Relaxed structures: R-3m NaYS2(10-14) on F-43m GaP(110)

2 cells of NaYS2(10-14) on 3 of GaP(110), with [1-210] along [1-10]; the film is strained by +2.0% and −2.9% in the plane and +0.3% along its normal. The learned potential PET-MAD placed the film on the substrate, for up to three pairs of terminations. DFT then relaxed up to 6 Å on each side of the interface, with the rest of the substrate held and the rest of the film rigid, and the same atoms of each slab alone.

The interface (30 Ga, 14 Na, 30 P, 28 S and 14 Y atoms), relaxed in r2SCAN+rVV10:
116
Lattice="3.8427 0 0 0 16.3033 0 0 0 50.4" pbc="T T F"
P 3.837 1.202 6.604
P 3.837 6.637 6.604
P 3.837 12.071 6.604
Ga 1.916 2.338 7.204
Ga 1.916 7.773 7.204
Ga 1.916 13.207 7.204
Ga 3.842 0.001 8.653
P 1.919 4.078 8.739
Ga 3.842 5.435 8.653
P 1.919 9.512 8.739
Ga 3.842 10.87 8.653
P 1.919 14.946 8.739
P 3.842 1.336 10.63
P 3.842 6.77 10.63
P 3.842 12.205 10.63
Ga 1.922 2.704 10.668
Ga 1.922 8.138 10.668
Ga 1.922 13.572 10.668
Ga 0 0 12.566
P 1.921 4.076 12.566
Ga 0 5.434 12.566
P 1.921 9.51 12.566
Ga 0 10.869 12.566
P 1.921 14.945 12.566
P 0 1.359 14.488
Ga 1.921 2.717 14.488
P 0 6.793 14.488
Ga 1.921 8.152 14.488
P 0 12.227 14.488
Ga 1.921 13.586 14.488
Ga 0 0 16.409
P 1.921 4.076 16.409
Ga 0 5.434 16.409
P 1.921 9.51 16.409
Ga 0 10.869 16.409
P 1.921 14.945 16.409
P 0 1.359 18.331
Ga 1.921 2.717 18.331
P 0 6.793 18.331
Ga 1.921 8.152 18.331
P 0 12.227 18.331
Ga 1.921 13.586 18.331
Ga 3.842 5.423 20.232
P 1.921 14.966 20.223
Ga 3.842 0.001 20.262
P 1.921 4.061 20.255
P 1.921 9.501 20.252
Ga 3.842 10.875 20.27
Ga 1.92 2.646 22.141
P 3.842 12.302 22.14
P 3.842 1.311 22.247
P 3.842 6.796 22.183
Ga 1.921 8.169 22.194
Ga 1.92 13.643 22.156
Ga 3.842 5.042 23.684
Ga 3.841 10.885 23.989
P 1.92 9.529 24.06
Ga 3.841 16.052 24.071
P 1.921 3.877 24.173
P 1.92 14.791 24.163
S 3.841 11.871 26.238
S 3.84 0.428 26.592
Na 1.921 13.978 26.749
Y 1.919 2.423 26.791
Y 1.919 9.981 26.765
Na 1.919 6.133 26.921
S 3.84 8.122 26.968
S 3.84 4.188 27.05
Y 3.84 0.083 29.495
S 1.918 1.954 29.529
S 1.918 10.177 29.51
Y 3.84 8.212 29.639
Na 3.84 12.247 29.615
S 1.918 14.427 29.582
Na 3.838 4.156 29.725
S 1.918 6.306 29.75
S 3.84 0.009 32.352
Na 1.918 2.16 32.42
Y 1.918 6.236 32.419
S 3.84 8.16 32.352
Na 1.918 10.311 32.42
Y 1.918 14.387 32.419
S 3.839 4.308 32.489
S 3.839 12.46 32.489
Na 3.839 0.16 35.24
Y 3.839 4.236 35.239
S 1.919 6.16 35.171
Na 3.839 8.311 35.24
Y 3.839 12.387 35.239
S 1.919 14.312 35.171
S 1.917 2.308 35.309
S 1.917 10.46 35.309
S 3.84 4.16 37.991
S 3.84 12.312 37.991
S 3.839 0.308 38.129
Y 1.918 2.235 38.058
Na 1.918 6.311 38.059
S 3.839 8.46 38.129
Y 1.918 10.387 38.058
Na 1.918 14.463 38.059
S 1.918 2.177 40.806
S 1.918 10.329 40.806
Y 3.84 0.265 40.894
Na 3.838 4.304 40.904
S 1.918 6.461 40.891
Y 3.84 8.417 40.894
Na 3.838 12.455 40.904
S 1.918 14.613 40.891
Y 1.919 6.299 43.537
Y 1.919 14.451 43.537
S 3.841 0.109 43.628
S 3.841 8.261 43.628
Na 1.922 2.355 43.703
Na 1.922 10.507 43.703
S 3.842 4.492 43.822
S 3.842 12.643 43.822

The strained slab of R-3m NaYS2(10-14) alone (14 Na, 28 S and 14 Y atoms), relaxed in r2SCAN+rVV10:
56
Lattice="3.8427 0 0 0 16.3033 0 0 0 30.24" pbc="T T F"
S 3.84 3.978 6.542
S 3.839 12.131 6.539
S 3.84 0.207 6.723
Na 1.922 6.108 6.664
S 3.839 8.361 6.728
Na 1.919 14.254 6.653
Y 1.917 2.166 6.825
Y 1.916 10.32 6.826
Y 3.838 0.048 9.462
S 1.916 2 9.47
Na 3.837 4.158 9.454
S 1.917 6.289 9.55
Y 3.838 8.201 9.464
S 1.916 10.155 9.472
Na 3.838 12.313 9.461
S 1.917 14.439 9.551
S 3.838 0.004 12.231
S 3.838 8.156 12.231
Na 1.916 2.155 12.299
Y 1.916 6.231 12.298
Na 1.916 10.306 12.299
Y 1.916 14.382 12.298
S 3.837 4.303 12.368
S 3.837 12.455 12.368
Na 3.838 0.155 15.119
Y 3.838 4.231 15.118
S 1.917 6.155 15.051
Na 3.838 8.306 15.119
Y 3.838 12.382 15.118
S 1.917 14.307 15.051
S 1.916 2.303 15.188
S 1.916 10.455 15.188
Y 1.916 2.231 17.938
S 3.838 4.155 17.87
Na 1.916 6.306 17.939
Y 1.916 10.382 17.938
S 3.838 12.307 17.87
Na 1.916 14.458 17.939
S 3.837 0.303 18.008
S 3.837 8.455 18.008
S 1.917 2.173 20.685
S 1.917 10.324 20.685
Y 3.838 0.26 20.773
Na 3.837 4.299 20.783
S 1.916 6.456 20.77
Y 3.838 8.412 20.773
Na 3.837 12.45 20.783
S 1.916 14.608 20.77
Y 1.918 6.295 23.416
Y 1.918 14.446 23.416
S 3.84 0.104 23.508
S 3.84 8.256 23.508
Na 1.92 2.351 23.582
Na 1.92 10.502 23.582
S 3.84 4.487 23.701
S 3.84 12.639 23.701
